Relaxed structures from a DFT study of Al on N's site in a stack of orthorhombic Hf0.5Zr0.5O2 between TiN(111) electrodes with 5.6 more O per nm²

They can include metastable forms and reference structures, such as a clean host or a free molecule. Learned potentials proposed many of the starting structures, and made any amorphous part.

A periodic cell (AlHf36N59O162Ti80Zr36), relaxed in r2SCAN:
374
Lattice="15.1531 0 0 0 10.5307 0 -0.4786 1.3889 25.1728" pbc="T T T"
Ti 1.751 2.477 0.034
Ti 7.735 2.508 0.008
Ti 10.706 2.492 0.001
Ti 4.713 2.554 0.017
Ti 9.236 5.077 0.029
Ti 12.337 5.214 0.03
Ti 1.728 7.768 0.045
Ti 4.698 7.818 0.013
Ti 7.78 7.784 -0.002
Ti 10.772 7.802 0.02
Ti 9.237 10.332 0.031
Ti 3.196 10.354 0.047
Ti 3.234 5.112 0.075
N 12.296 3.441 1.021
N 1.703 0.754 1.138
N 4.731 0.775 1.107
N 7.743 0.767 1.119
N 10.758 0.756 1.104
N 13.81 0.824 1.056
N 0.222 3.425 1.082
N 6.235 3.418 1.11
N 1.681 6.001 1.112
N 7.737 6.037 1.115
N 10.799 6.004 1.073
N 4.73 6.051 1.134
N 13.825 6.069 1.144
N 0.165 8.688 1.069
N 6.244 8.679 1.096
N 12.317 8.705 1.082
N 3.224 3.379 1.165
N 9.234 3.356 1.158
N 3.212 8.642 1.166
N 9.266 8.624 1.153
Ti 0.154 1.642 2.277
Ti 3.218 1.636 2.294
Ti 9.268 1.637 2.303
Ti 6.243 1.658 2.302
Ti 12.315 1.675 2.263
Ti 1.7 4.282 2.311
Ti 4.743 4.271 2.319
Ti 7.735 4.268 2.304
Ti 10.767 4.262 2.276
Ti 13.836 4.301 2.267
Ti 0.184 6.922 2.304
Ti 3.21 6.909 2.315
Ti 6.232 6.923 2.319
Ti 9.277 6.907 2.293
Ti 12.322 6.932 2.311
Ti 4.726 9.547 2.3
Ti 7.751 9.537 2.301
Ti 1.706 9.553 2.317
Ti 10.773 9.55 2.28
Ti 13.825 9.59 2.276
N 10.794 2.532 3.533
N 13.82 2.549 3.521
N 9.272 5.144 3.544
N 0.177 5.171 3.548
N 12.307 5.171 3.523
N 10.792 7.798 3.539
N 13.819 7.811 3.53
N 9.265 10.41 3.547
N 12.309 10.449 3.519
N 1.688 2.53 3.553
N 4.732 2.517 3.559
N 7.755 2.513 3.56
N 6.249 5.136 3.552
N 3.211 5.158 3.568
N 1.682 7.804 3.564
N 4.74 7.784 3.555
N 7.764 7.778 3.555
N 0.188 10.427 3.563
N 3.193 10.415 3.578
N 6.242 10.411 3.552
Ti 1.673 0.893 4.733
Ti 0.083 8.621 4.747
Ti 3.319 8.601 4.701
Ti 7.759 0.749 4.812
Ti 4.726 0.75 4.791
Ti 10.783 0.78 4.783
Ti 13.836 0.786 4.772
Ti 0.174 3.415 4.814
Ti 3.208 3.411 4.807
Ti 6.261 3.367 4.813
Ti 9.274 3.397 4.79
Ti 12.31 3.434 4.76
Ti 1.674 6.028 4.776
Ti 4.748 6.001 4.79
Ti 7.753 6.007 4.8
Ti 10.786 6.037 4.788
Ti 13.825 6.051 4.799
Ti 6.268 8.648 4.822
Ti 9.273 8.659 4.764
Ti 12.31 8.702 4.778
N 3.203 1.666 5.915
N 10.798 4.318 5.946
N 12.292 6.948 5.937
N 4.703 9.535 5.946
N 10.771 9.589 5.942
N 6.24 1.603 6.017
N 9.282 1.641 5.953
N 0.182 1.671 5.972
N 12.303 1.701 5.952
N 4.746 4.232 5.987
N 7.763 4.228 6.038
N 1.689 4.296 6.026
N 13.809 4.301 5.992
N 6.262 6.869 5.956
N 9.288 6.901 5.969
N 3.19 6.965 5.995
N 7.782 9.5 6.024
N 13.8 9.565 5.966
N 0.246 6.989 6.05
O 1.641 9.373 6.204
Ti 10.773 2.583 7.034
Ti 4.807 7.805 7.035
Ti 10.812 7.856 7.034
Ti 12.27 10.477 7.042
Ti 7.781 2.426 7.109
Ti 1.745 2.501 7.062
Ti 4.673 2.472 7.074
Ti 13.824 2.539 7.076
Ti 6.227 5.149 7.068
Ti 0.159 5.203 7.075
Ti 3.255 5.175 7.069
Ti 9.303 5.163 7.08
Ti 12.275 5.22 7.053
Al 1.791 7.697 7.115
Ti 7.763 7.7 7.087
Ti 13.761 7.82 7.07
Ti 6.218 10.346 7.09
Ti 0.079 10.499 7.117
Ti 3.232 10.505 7.055
Ti 9.283 10.467 7.08
O 3.185 8.705 8.201
O 10.765 0.858 8.276
O 3.272 3.373 8.29
O 12.32 3.494 8.318
O 10.752 6.139 8.282
O 12.268 8.76 8.305
O 1.681 0.768 8.413
O 4.708 6.026 8.35
O 4.588 0.624 8.495
O 7.619 0.609 8.489
O 13.914 0.827 8.525
O 6.382 3.231 8.518
O 9.382 3.261 8.537
O 7.582 5.879 8.518
O 13.938 6.055 8.528
O 6.404 8.522 8.499
O 9.357 8.505 8.517
O -0.034 3.423 8.552
O 14.96 8.804 8.582
Ti 3.083 7.105 9.494
Hf 0.409 1.756 9.791
Hf 13.429 4.414 9.803
Hf 5.94 6.8 9.837
Hf 0.289 7.128 9.764
Hf 8.016 9.478 9.847
Hf 13.394 9.683 9.804
Hf 5.847 1.568 9.892
Hf 8.027 4.17 9.866
Hf 10.582 1.951 10.005
Hf 3.198 4.39 10.032
Hf 10.544 7.194 10.022
Hf 3.214 9.971 9.966
O 12.034 5.786 10.617
O 4.505 8.398 10.645
O 1.817 8.464 10.605
O 12.035 11.093 10.648
O 1.758 3.11 10.707
O 9.21 5.753 10.726
O 1.812 5.9 10.694
O 4.629 3.065 10.84
O 11.972 8.522 10.829
O 9.277 11.064 10.762
O 1.835 0.639 10.938
O 7.242 2.553 10.902
O 11.982 3.256 10.858
O 6.631 5.179 10.906
O 6.641 10.472 10.896
O 4.309 5.933 10.989
O 7.168 7.875 10.968
O 14.468 3.181 11.144
O 14.509 11.075 11.142
O 4.381 0.65 11.222
O 14.48 5.822 11.225
O 14.469 8.479 11.202
O 9.403 8.635 11.196
O 9.461 3.308 11.267
Zr 3.036 2.087 12.149
Zr 10.821 4.702 12.098
Zr 3.006 7.353 12.134
Zr 10.816 10.013 12.079
Zr 13.008 1.919 12.159
Zr 0.837 4.592 12.154
Zr 12.996 7.195 12.168
Zr 0.847 9.803 12.195
O 10.629 6.818 12.275
Zr 8.421 1.689 12.419
Zr 5.421 4.351 12.402
Zr 8.425 7.027 12.428
Zr 5.382 9.562 12.38
O 1.602 3.089 13.445
O 6.819 3.134 13.419
O 11.785 3.209 13.412
O 12.353 5.645 13.396
O 7.033 5.775 13.411
O 2.053 5.852 13.423
O 6.856 8.398 13.438
O 11.857 8.548 13.433
O 7.005 11.022 13.434
O 12.255 10.99 13.43
O 1.608 8.371 13.503
O 2.072 11.118 13.479
O 4.269 2.692 13.73
O 4.301 7.972 13.736
O 9.576 10.541 13.684
O 9.613 5.216 13.769
O 14.152 2.447 13.898
O -0.235 5.07 13.948
O 14.155 7.707 13.902
O 14.867 10.372 13.888
O 4.63 5.298 14.03
O 4.645 10.536 14.046
O 9.168 2.579 14.093
O 9.167 7.872 14.133
Hf 10.871 1.61 14.624
Hf 10.899 6.878 14.577
Hf 0.677 1.578 14.718
Hf 5.791 1.628 14.71
Hf 13.22 4.194 14.679
Hf 2.977 4.253 14.655
Hf 8.051 4.256 14.711
Hf 0.677 6.845 14.721
Hf 5.807 6.912 14.714
Hf 2.996 9.517 14.678
Hf 8.049 9.543 14.719
Hf 13.21 9.498 14.698
O 11.817 2.97 15.913
O 12.16 5.615 15.865
O 11.808 8.24 15.91
O 12.154 10.871 15.933
O 1.712 2.964 15.966
O 6.743 3.012 15.98
O 2.061 5.603 15.968
O 7.096 5.642 15.959
O 1.715 8.224 16.001
O 6.757 8.285 15.991
O 2.048 10.864 16
O 7.094 10.921 15.973
O 9.801 6.364 16.348
O 9.786 1.085 16.383
O 4.08 3.727 16.397
O 4.089 8.99 16.422
O 14.213 8.964 16.447
O 14.818 1.042 16.46
O 4.741 1.129 16.487
O 14.193 3.693 16.468
O 9.102 3.757 16.468
O 14.834 6.317 16.468
O 4.751 6.4 16.479
O 9.101 9.047 16.49
Zr 13.162 1.938 17.223
Zr 8.156 1.971 17.233
Zr 10.796 4.604 17.166
Zr 8.188 7.225 17.237
Zr 13.171 7.224 17.19
Zr 10.781 9.859 17.227
Zr 3.082 1.966 17.278
Zr 0.696 4.578 17.267
Zr 5.714 4.604 17.258
Zr 3.094 7.23 17.279
Zr 0.699 9.843 17.301
Zr 5.723 9.866 17.261
O 12.165 5.865 18.422
O 11.797 3.233 18.469
O 7.108 5.912 18.514
O 11.823 8.496 18.47
O 12.156 11.139 18.533
O 7.116 11.168 18.524
O 1.73 3.273 18.576
O 6.778 3.282 18.561
O 2.054 5.897 18.564
O 1.746 8.54 18.601
O 6.765 8.542 18.575
O 2.049 11.178 18.587
O 14.224 2.542 18.942
O 9.757 5.209 18.883
O 14.225 7.849 18.935
O 4.126 2.6 19.012
O 9.166 2.556 18.973
O -0.339 5.202 18.986
O 4.688 5.219 18.985
O 9.181 7.837 18.962
O 4.134 7.862 19.015
O -0.333 10.46 19.035
O 4.698 10.487 18.992
O 9.771 10.46 18.978
Hf 13.134 4.278 19.705
Hf 10.866 6.914 19.725
Hf 0.676 1.679 19.819
Hf 5.792 1.681 19.767
Hf 10.815 1.676 19.772
Hf 3.066 4.306 19.837
Hf 8.176 4.31 19.782
Hf 0.669 6.934 19.779
Hf 5.795 6.94 19.77
Hf 13.142 9.531 19.764
Hf 3.108 9.561 19.845
Hf 8.142 9.553 19.795
O 12.148 5.61 20.933
O 11.819 2.984 21.042
O 11.794 8.261 21.024
O 7.083 5.595 21.063
O 7.087 10.87 21.073
O 12.184 10.938 21.138
O 1.685 2.988 21.168
O 6.747 2.999 21.163
O 2.051 5.63 21.162
O 6.778 8.231 21.186
O 1.668 8.256 21.193
O 2.101 10.879 21.172
O 9.69 6.264 21.305
O 9.204 3.636 21.43
O 14.188 3.64 21.354
O -0.366 6.347 21.421
O 4.711 6.295 21.412
O 14.142 8.972 21.427
O 9.716 11.537 21.412
O 4.73 11.569 21.423
O 4.107 3.654 21.537
O 9.184 8.901 21.466
O -0.32 11.554 21.524
O 4.117 8.887 21.551
Zr 8.175 1.942 22.236
Zr 10.803 9.816 22.22
Zr 3.131 1.934 22.256
Zr 13.255 2.056 22.34
Zr 10.829 4.677 22.29
Zr 3.116 7.115 22.307
Zr 8.193 7.118 22.271
Zr 0.584 9.805 22.268
Zr 0.446 4.699 22.369
Zr 5.683 4.686 22.384
Zr 5.676 9.931 22.396
Zr 13.247 7.261 22.526
O 11.691 6.266 23.32
O 14.054 5.471 23.63
O 11.857 3.18 23.736
O 7.037 5.824 23.732
O 11.881 8.801 23.69
O -0.264 3.012 23.83
O 9.573 5.263 23.808
O -0.234 8.383 23.811
O 7.193 10.998 23.77
O 5.751 3.182 23.887
O 1.464 5.677 23.912
O 4.241 5.686 23.862
O 5.747 8.462 23.914
O 1.244 10.893 23.928
O 4.248 10.928 23.866
O 13.35 11.157 23.887
O 8.686 2.826 23.991
O 2.751 2.949 23.983
O 8.757 8.171 23.971
O 2.74 8.25 23.98
O 10.255 10.882 23.967
Ti 13.414 3.979 25.096
Ti -0.344 6.615 25.112
Ti 13.325 9.159 25.103
Ti -0.266 11.868 25.147
Ti 5.725 6.568 25.163
Ti 5.747 11.832 25.159
Ti 11.806 11.854 25.159

A periodic cell (Hf36N60O162Ti80Zr36), relaxed in r2SCAN:
374
Lattice="15.1531 0 0 0 10.5307 0 -0.4786 1.3889 25.1728" pbc="T T T"
Ti 1.726 2.466 0.029
Ti 4.69 2.538 0.013
Ti 7.719 2.483 0.012
Ti 10.675 2.471 -0.002
Ti 9.196 5.053 0.022
Ti 12.311 5.196 0.025
Ti 1.71 7.752 0.046
Ti 4.667 7.811 0.011
Ti 7.752 7.769 0.001
Ti 10.755 7.786 0.018
Ti 3.191 10.339 0.046
Ti 9.209 10.313 0.034
Ti 3.224 5.097 0.067
N 12.27 3.421 1.009
N 1.683 0.74 1.133
N 7.72 0.745 1.127
N 10.734 0.733 1.103
N 4.702 0.756 1.119
N 13.794 0.806 1.064
N 0.201 3.413 1.077
N 6.212 3.403 1.105
N 1.665 6 1.119
N 4.707 6.042 1.137
N 7.721 6.016 1.116
N 10.763 5.98 1.063
N 13.798 6.052 1.131
N 0.146 8.673 1.073
N 6.219 8.668 1.1
N 12.295 8.69 1.08
N 9.212 3.343 1.163
N 3.203 3.368 1.161
N 3.188 8.632 1.173
N 9.242 8.608 1.155
Ti 0.138 1.634 2.282
Ti 3.185 1.629 2.299
Ti 6.214 1.637 2.298
Ti 9.245 1.62 2.302
Ti 12.297 1.654 2.254
Ti 10.746 4.248 2.282
Ti 1.68 4.268 2.31
Ti 4.715 4.256 2.321
Ti 7.71 4.253 2.32
Ti 13.813 4.28 2.25
Ti 0.134 6.908 2.312
Ti 3.205 6.91 2.33
Ti 6.217 6.902 2.297
Ti 9.248 6.889 2.291
Ti 12.289 6.921 2.288
Ti 1.685 9.542 2.307
Ti 4.699 9.512 2.323
Ti 7.728 9.52 2.314
Ti 10.749 9.53 2.283
Ti 13.799 9.563 2.279
N 1.661 2.531 3.523
N 10.766 2.51 3.53
N 13.796 2.529 3.514
N 6.235 5.113 3.546
N 9.243 5.127 3.55
N 12.266 5.144 3.505
N 0.15 5.154 3.535
N 1.657 7.781 3.54
N 10.772 7.777 3.536
N 13.799 7.795 3.529
N 0.152 10.419 3.536
N 12.287 10.427 3.514
N 4.706 2.498 3.559
N 7.73 2.49 3.564
N 3.19 5.144 3.554
N 4.707 7.77 3.568
N 7.731 7.761 3.561
N 3.186 10.404 3.559
N 6.212 10.387 3.559
N 9.24 10.393 3.555
Ti 4.758 5.978 4.743
Ti 13.749 6 4.737
Ti 4.704 0.749 4.799
Ti 7.709 0.723 4.809
Ti 1.652 0.82 4.751
Ti 10.771 0.761 4.786
Ti 13.808 0.768 4.775
Ti 6.229 3.331 4.831
Ti 0.141 3.401 4.788
Ti 3.183 3.378 4.793
Ti 9.246 3.386 4.797
Ti 12.289 3.397 4.76
Ti 7.72 6.002 4.809
Ti 10.753 6.024 4.787
Ti 1.658 6.075 4.817
Ti 0.193 8.629 4.844
Ti 3.141 8.627 4.83
Ti 6.224 8.602 4.823
Ti 9.25 8.65 4.791
Ti 12.308 8.666 4.761
N 3.184 1.628 5.944
N 12.287 1.662 5.941
N 10.766 4.301 5.944
N 3.205 6.889 5.924
N 12.286 6.933 5.944
N 1.66 9.565 5.945
N 10.769 9.563 5.93
N 0.16 1.634 5.987
N 6.207 1.583 6.011
N 9.259 1.624 5.971
N 4.684 4.248 5.981
N 7.738 4.208 6.038
N 1.657 4.272 5.961
N 13.799 4.294 5.986
N 0.128 6.895 5.954
N 6.19 6.859 6.011
N 9.263 6.89 5.969
N 4.688 9.505 5.99
N 7.739 9.48 6.026
N 13.797 9.55 5.987
Ti 1.721 2.494 7.047
Ti 10.793 2.566 7.03
Ti 3.138 5.211 7.018
Ti 12.249 5.189 7.036
Ti 10.792 7.844 7.032
Ti 3.127 10.411 7.028
Ti 12.225 10.45 7.036
Ti 7.731 2.39 7.111
Ti 4.671 2.493 7.081
Ti 13.782 2.528 7.063
Ti 6.198 5.095 7.076
Ti 0.204 5.23 7.054
Ti 9.267 5.162 7.083
Ti 4.603 7.738 7.059
Ti 7.745 7.679 7.094
Ti 13.814 7.776 7.054
Ti 0.202 10.393 7.064
Ti 6.22 10.356 7.094
Ti 9.272 10.425 7.084
O 10.761 0.846 8.272
O 3.176 3.412 8.252
O 12.302 3.464 8.327
O 10.753 6.128 8.277
O 12.28 8.745 8.3
O 3.33 8.767 8.316
O 1.665 0.771 8.397
O 4.591 5.843 8.44
O 1.693 5.927 8.404
O 7.592 0.614 8.494
O 4.582 0.655 8.519
O 13.961 0.786 8.508
O 6.35 3.221 8.503
O 9.359 3.257 8.512
O -0.044 3.389 8.53
O 7.562 5.87 8.493
O 13.95 6.026 8.483
O 6.434 8.531 8.521
O 9.36 8.512 8.498
O 14.978 8.731 8.579
Ti 3.166 7.177 9.562
Hf 0.432 7.072 9.703
Hf 0.44 1.764 9.798
Hf 13.459 4.41 9.787
Hf 5.924 6.832 9.821
Hf 13.452 9.659 9.786
Hf 5.853 1.58 9.906
Hf 8.044 4.192 9.87
Hf 8.019 9.47 9.851
Hf 10.609 1.955 9.997
Hf 3.24 4.483 9.982
Hf 10.583 7.201 10.016
Hf 3.284 9.989 10.005
O 12.073 5.794 10.611
O 1.844 8.492 10.613
O 12.065 11.093 10.634
O 1.794 3.171 10.687
O 9.239 5.756 10.709
O 4.611 3.115 10.812
O 4.563 8.454 10.751
O 12.014 8.522 10.826
O 9.298 11.077 10.753
O 1.875 0.681 10.935
O 7.251 2.576 10.9
O 12.009 3.265 10.857
O 6.639 5.185 10.887
O 1.914 5.959 10.86
O 7.219 7.849 10.946
O 6.674 10.485 10.918
O 14.494 3.182 11.142
O 14.552 5.822 11.126
O 4.362 5.996 11.06
O 14.541 11.069 11.13
O 14.506 8.455 11.19
O 9.441 8.646 11.177
O 4.429 0.702 11.273
O 9.484 3.314 11.252
Zr 3.048 2.139 12.138
Zr 10.849 4.71 12.088
Zr 10.843 10.023 12.06
Zr 13.032 1.921 12.15
Zr 0.891 4.613 12.165
Zr 13.048 7.208 12.156
Zr 3.038 7.392 12.195
Zr 0.887 9.816 12.188
O 10.647 6.822 12.262
Zr 8.435 1.698 12.406
Zr 5.426 4.385 12.392
Zr 8.449 7.035 12.414
Zr 5.407 9.614 12.433
O 6.836 3.156 13.414
O 11.806 3.215 13.404
O 12.382 5.653 13.376
O 7.061 5.791 13.405
O 6.885 8.416 13.428
O 11.892 8.55 13.412
O 7.015 11.043 13.443
O 12.272 10.997 13.422
O 1.619 3.108 13.455
O 2.083 5.868 13.473
O 1.614 8.39 13.526
O 2.09 11.142 13.486
O 4.29 2.716 13.73
O 9.594 10.553 13.668
O 9.643 5.222 13.765
O 4.332 8.008 13.782
O 14.17 2.458 13.894
O -0.224 5.095 13.927
O 14.175 7.714 13.905
O 14.886 10.386 13.886
O 4.661 5.317 14.048
O 9.184 2.588 14.081
O 9.194 7.888 14.125
O 4.664 10.565 14.102
Hf 10.889 1.621 14.612
Hf 10.921 6.89 14.56
Hf 0.695 1.591 14.718
Hf 5.809 1.661 14.719
Hf 13.241 4.204 14.666
Hf 3.003 4.271 14.666
Hf 8.072 4.268 14.7
Hf 0.695 6.858 14.738
Hf 5.84 6.924 14.717
Hf 3.007 9.541 14.695
Hf 13.232 9.509 14.688
Hf 8.075 9.559 14.718
O 11.833 2.984 15.904
O 12.179 5.629 15.852
O 11.821 8.256 15.897
O 12.174 10.885 15.923
O 1.731 2.978 15.972
O 6.765 3.035 15.983
O 2.079 5.614 15.995
O 7.125 5.659 15.957
O 1.731 8.238 16.016
O 6.776 8.306 15.988
O 2.064 10.884 16.013
O 7.119 10.94 15.974
O 9.823 6.377 16.345
O 9.804 1.094 16.375
O 4.101 3.74 16.409
O 14.228 8.972 16.444
O 14.833 1.05 16.463
O 4.771 1.158 16.514
O 14.212 3.702 16.458
O 9.123 3.763 16.461
O -0.307 6.322 16.475
O 4.779 6.42 16.49
O 4.094 9.012 16.455
O 9.118 9.055 16.489
Zr 13.176 1.949 17.213
Zr 8.173 1.981 17.231
Zr 10.813 4.614 17.152
Zr 8.206 7.235 17.234
Zr 13.179 7.235 17.181
Zr 10.801 9.87 17.217
Zr 3.097 1.978 17.286
Zr 0.712 4.584 17.273
Zr 5.737 4.619 17.258
Zr 3.113 7.239 17.288
Zr 0.712 9.852 17.304
Zr 5.742 9.884 17.259
O 12.18 5.87 18.417
O 11.809 3.238 18.461
O 7.126 5.92 18.516
O 11.832 8.5 18.462
O 12.172 11.143 18.524
O 7.135 11.176 18.529
O 1.744 3.282 18.583
O 6.791 3.29 18.565
O 2.067 5.907 18.579
O 1.756 8.549 18.607
O 6.777 8.549 18.575
O 2.061 11.187 18.596
O 14.237 2.549 18.936
O 9.771 5.211 18.877
O 14.233 7.854 18.931
O 4.132 2.606 19.031
O 9.178 2.561 18.974
O -0.327 5.206 18.993
O 4.702 5.225 18.987
O 9.191 7.841 18.966
O 4.139 7.864 19.035
O -0.321 10.465 19.04
O 4.715 10.491 19.001
O 9.787 10.463 18.972
Hf 13.143 4.281 19.699
Hf 10.875 6.914 19.718
Hf 0.684 1.687 19.822
Hf 5.802 1.685 19.769
Hf 10.829 1.678 19.763
Hf 3.078 4.316 19.842
Hf 8.191 4.317 19.782
Hf 0.677 6.943 19.779
Hf 5.807 6.944 19.771
Hf 13.152 9.534 19.758
Hf 3.119 9.572 19.845
Hf 8.154 9.559 19.792
O 12.16 5.614 20.933
O 11.825 2.989 21.036
O 11.8 8.263 21.017
O 7.091 5.594 21.066
O 7.098 10.871 21.077
O 12.192 10.941 21.13
O 1.688 2.995 21.174
O 6.753 3 21.17
O 2.06 5.637 21.175
O 6.783 8.234 21.189
O 1.672 8.263 21.194
O 2.109 10.884 21.18
O 14.193 3.638 21.349
O 9.695 6.259 21.297
O 9.211 3.634 21.435
O 4.726 6.295 21.416
O -0.359 6.351 21.422
O 14.145 8.972 21.425
O 9.728 11.539 21.404
O 4.744 11.572 21.43
O 4.111 3.658 21.544
O 9.191 8.901 21.47
O -0.314 11.555 21.525
O 4.12 8.893 21.556
Zr 8.183 1.937 22.229
Zr 10.81 9.821 22.216
Zr 3.14 1.938 22.255
Zr 13.257 2.054 22.336
Zr 10.836 4.674 22.288
Zr 3.13 7.13 22.296
Zr 8.2 7.117 22.263
Zr 0.586 9.805 22.266
Zr 0.446 4.701 22.362
Zr 5.688 4.684 22.391
Zr 5.684 9.932 22.403
Zr 13.243 7.258 22.515
O 11.678 6.278 23.311
O 14.033 5.462 23.62
O 11.843 3.167 23.732
O 7.036 5.809 23.742
O 11.873 8.799 23.686
O -0.287 3 23.826
O 9.576 5.252 23.81
O -0.254 8.372 23.811
O 7.179 10.983 23.775
O 5.73 3.163 23.891
O 1.432 5.661 23.93
O 4.226 5.68 23.859
O 5.725 8.446 23.915
O 1.223 10.878 23.939
O 4.231 10.923 23.864
O 13.332 11.147 23.88
O 8.665 2.814 23.994
O 2.734 2.941 23.985
O 2.719 8.24 23.977
O 8.731 8.155 23.974
O 10.227 10.867 23.964
Ti 13.398 3.958 25.088
Ti -0.351 6.597 25.104
Ti 13.314 9.153 25.101
Ti -0.297 11.861 25.147
Ti 5.703 6.562 25.161
Ti 5.723 11.828 25.156
Ti 11.788 11.841 25.153
